Relaxed surfaces of Ag2ZnSiO4 (Pc)

Miller indices refer to the conventional cell with roughly a = 5.4 Å, b = 5.5 Å, c = 8.8 Å, beta = 127.6°. A slab's termination, or an adsorbate's site, needn't be the most stable one. Unless it was free, the lattice is the bulk crystal's, which may come from another functional.

A (010) slab with CO added as an adsorbate (16 Ag, 1 C, 33 O, 8 Si and 8 Zn atoms), relaxed in RPBE with the first 32 atoms held:
66
Lattice="5.513 7.1222 0 -5.699 7.1222 0 0 0 24.0464" pbc="T T F"
O -3.341 6.689 5.943
O 2.265 6.689 5.943
O 1.942 3.959 6.244
Ag -3.16 8.867 6.23
Ag 2.446 8.867 6.23
O 1.849 11.081 6.244
Ag -5.626 7.135 6.293
Ag -0.02 7.135 6.293
O -1.224 5.129 6.501
O -1.317 12.252 6.501
Zn 0.075 3.766 6.72
Zn -0.018 10.888 6.72
Si -2.858 5.345 6.751
Si 2.748 5.345 6.751
O -0.369 2.048 7.494
O -0.462 9.171 7.494
O -3.19 5.497 8.396
O 2.416 5.497 8.396
Si 0.046 1.711 9.08
Si -0.047 8.833 9.08
O -4.03 8.582 9.241
O 1.576 8.582 9.241
Ag -0.067 5.288 9.322
Ag -0.16 12.411 9.322
Ag -2.888 10.599 9.494
Ag 2.718 10.599 9.494
Zn -2.843 7.051 9.578
Zn 2.763 7.051 9.578
O -0.875 7.472 9.557
O 4.731 7.472 9.557
O -0.391 3.038 10.006
O -0.484 10.161 10.006
O -3.363 6.581 11.504
O 2.349 6.66 11.537
Zn -0.001 3.578 11.934
O 1.877 11.014 11.942
Ag 0.018 0.042 12.009
O 1.937 4.016 12.023
Ag -2.932 8.934 12.03
Zn -0.112 10.635 12.008
O -1.193 5.132 12.063
Ag -0.206 7.215 12.116
Ag 2.557 8.819 12.185
O -1.269 12.19 12.216
Si -2.807 5.273 12.37
Si 2.823 5.348 12.476
O -0.702 2.233 13.273
O -0.315 9.145 13.368
O -3.082 5.503 14.003
O 2.53 5.709 14.069
O -4.034 8.494 14.139
Si 0.226 1.99 14.608
Zn -2.868 7.204 14.949
Zn 2.753 7.38 14.855
Si -0.189 8.786 14.995
Ag 2.117 10.73 14.997
O -0.959 7.342 15.308
Ag -0.224 5.283 15.374
O 4.831 7.801 15.443
O 1.449 8.659 15.419
O 0.392 3.243 15.636
Ag -3.068 10.4 15.915
O -0.893 9.917 15.957
Ag -0.598 11.983 16.175
C -0.104 13.976 16.191
O -4.5 7.221 16.573

A (010) slab with CO added as an adsorbate (16 Ag, 1 C, 33 O, 8 Si and 8 Zn atoms), relaxed in RPBE with the first 32 atoms held:
66
Lattice="5.513 7.1222 0 -5.699 7.1222 0 0 0 24.0464" pbc="T T F"
O -3.341 6.689 5.943
O 2.265 6.689 5.943
O 1.942 3.959 6.244
Ag -3.16 8.867 6.23
Ag 2.446 8.867 6.23
O 1.849 11.081 6.244
Ag -5.626 7.135 6.293
Ag -0.02 7.135 6.293
O -1.224 5.129 6.501
O -1.317 12.252 6.501
Zn 0.075 3.766 6.72
Zn -0.018 10.888 6.72
Si -2.858 5.345 6.751
Si 2.748 5.345 6.751
O -0.369 2.048 7.494
O -0.462 9.171 7.494
O -3.19 5.497 8.396
O 2.416 5.497 8.396
Si 0.046 1.711 9.08
Si -0.047 8.833 9.08
O -4.03 8.582 9.241
O 1.576 8.582 9.241
Ag -0.067 5.288 9.322
Ag -0.16 12.411 9.322
Ag -2.888 10.599 9.494
Ag 2.718 10.599 9.494
Zn -2.843 7.051 9.578
Zn 2.763 7.051 9.578
O -0.875 7.472 9.557
O 4.731 7.472 9.557
O -0.391 3.038 10.006
O -0.484 10.161 10.006
O -3.318 6.616 11.526
O 2.303 6.602 11.516
Zn -0.003 3.54 11.973
O 1.961 3.923 12.011
Ag 5.465 7.129 12.037
Zn -0.122 10.655 11.978
O 1.869 11.04 12.002
O -1.19 5.089 12.145
Ag 2.516 8.817 12.13
Ag -0.168 7.158 12.199
Ag -3.096 8.851 12.16
O -1.298 12.19 12.258
Si -2.802 5.291 12.415
Si 2.775 5.304 12.485
O -0.479 2.038 13.208
O -0.416 9.173 13.29
O -3.124 5.629 14.016
O 2.393 5.657 14.046
Si -0.036 1.674 14.761
Zn -2.781 7.351 14.764
Zn 2.638 7.358 14.809
Si -0.13 9.064 14.931
O -4.131 8.648 14.962
O 1.486 8.801 15.249
O 4.561 7.542 15.307
Ag 2.455 10.913 15.359
Ag -0.595 12.536 15.368
O -1.047 7.793 15.509
O -0.56 3.054 15.673
O -0.572 10.421 15.748
Ag -0.506 5.855 16.281
Ag -2.66 10.414 16.425
C 0.067 3.894 16.562
O 1.002 3.491 17.269

A (010) slab with CO added as an adsorbate (16 Ag, 1 C, 33 O, 8 Si and 8 Zn atoms), relaxed in RPBE with the first 32 atoms held:
66
Lattice="5.513 7.1222 0 -5.699 7.1222 0 0 0 24.0464" pbc="T T F"
O -3.341 6.689 5.943
O 2.265 6.689 5.943
O 1.942 3.959 6.244
Ag -3.16 8.867 6.23
Ag 2.446 8.867 6.23
O 1.849 11.081 6.244
Ag -5.626 7.135 6.293
Ag -0.02 7.135 6.293
O -1.224 5.129 6.501
O -1.317 12.252 6.501
Zn 0.075 3.766 6.72
Zn -0.018 10.888 6.72
Si -2.858 5.345 6.751
Si 2.748 5.345 6.751
O -0.369 2.048 7.494
O -0.462 9.171 7.494
O -3.19 5.497 8.396
O 2.416 5.497 8.396
Si 0.046 1.711 9.08
Si -0.047 8.833 9.08
O -4.03 8.582 9.241
O 1.576 8.582 9.241
Ag -0.067 5.288 9.322
Ag -0.16 12.411 9.322
Ag -2.888 10.599 9.494
Ag 2.718 10.599 9.494
Zn -2.843 7.051 9.578
Zn 2.763 7.051 9.578
O -0.875 7.472 9.557
O 4.731 7.472 9.557
O -0.391 3.038 10.006
O -0.484 10.161 10.006
O -3.232 6.57 11.54
O 2.404 6.591 11.541
O 1.877 10.992 11.944
Zn 0.031 3.466 11.962
O 1.983 3.919 12.002
Ag -0.009 6.997 12.029
Zn -0.106 10.6 11.962
Ag -0.122 14.129 12.01
Ag 2.695 8.829 12.206
O -1.184 4.986 12.312
Ag -2.946 8.842 12.321
Si -2.813 5.227 12.448
O -1.273 12.127 12.415
Si 2.793 5.275 12.52
O -0.29 1.903 13.134
O -0.44 9.032 13.131
O -3.255 5.515 14.034
O 2.34 5.652 14.075
Si 0.048 1.727 14.775
Zn -2.771 7.22 14.788
Zn 2.809 7.377 14.809
Si -0.144 8.851 14.77
Ag -0.035 5.24 15.009
O -4.025 8.614 15.028
O 1.486 8.73 15.074
Ag -0.51 12.38 15.139
Ag -2.606 3.525 15.184
O -0.909 7.452 15.262
O 4.689 7.498 15.272
O -0.41 3.072 15.604
O -0.726 10.175 15.578
Ag -2.609 10.282 16.539
C 1.679 3.487 17.928
O 0.909 3.598 18.763

A (010) slab (16 Ag, 32 O, 8 Si and 8 Zn atoms), relaxed in RPBE with the first 32 atoms held:
64
Lattice="5.513 7.1222 0 -5.699 7.1222 0 0 0 24.0464" pbc="T T F"
O -3.341 6.689 5.943
O 2.265 6.689 5.943
O 1.942 3.959 6.244
Ag -3.16 8.867 6.23
Ag 2.446 8.867 6.23
O 1.849 11.081 6.244
Ag -5.626 7.135 6.293
Ag -0.02 7.135 6.293
O -1.224 5.129 6.501
O -1.317 12.252 6.501
Zn 0.075 3.766 6.72
Zn -0.018 10.888 6.72
Si -2.858 5.345 6.751
Si 2.748 5.345 6.751
O -0.369 2.048 7.494
O -0.462 9.171 7.494
O -3.19 5.497 8.396
O 2.416 5.497 8.396
Si 0.046 1.711 9.08
Si -0.047 8.833 9.08
O -4.03 8.582 9.241
O 1.576 8.582 9.241
Ag -0.067 5.288 9.322
Ag -0.16 12.411 9.322
Ag -2.888 10.599 9.494
Ag 2.718 10.599 9.494
Zn -2.843 7.051 9.578
Zn 2.763 7.051 9.578
O -0.875 7.472 9.557
O 4.731 7.472 9.557
O -0.391 3.038 10.006
O -0.484 10.161 10.006
O -3.246 6.602 11.539
O 2.361 6.602 11.54
Zn 0.006 3.496 11.97
O 1.976 3.914 11.991
Zn -0.087 10.616 11.969
O 1.882 11.037 11.994
Ag -0.05 7.051 12.058
Ag -0.149 14.175 12.063
Ag -2.933 8.848 12.215
Ag 2.674 8.849 12.215
O -1.18 5.028 12.299
O -1.272 12.15 12.296
Si -2.803 5.278 12.467
Si 2.804 5.277 12.467
O -0.333 1.947 13.16
O -0.43 9.067 13.158
O -3.212 5.618 14.053
O 2.396 5.615 14.053
Si 0 1.794 14.803
Zn -2.767 7.336 14.826
Zn 2.841 7.333 14.826
Si -0.093 8.915 14.801
O 1.541 8.696 15.048
O -4.066 8.699 15.056
Ag -2.768 3.58 15.257
Ag -0.306 5.316 15.327
O -0.901 7.529 15.309
O 4.706 7.53 15.309
Ag -2.856 10.702 15.258
Ag -0.395 12.438 15.326
O -0.482 3.138 15.612
O -0.571 10.26 15.611
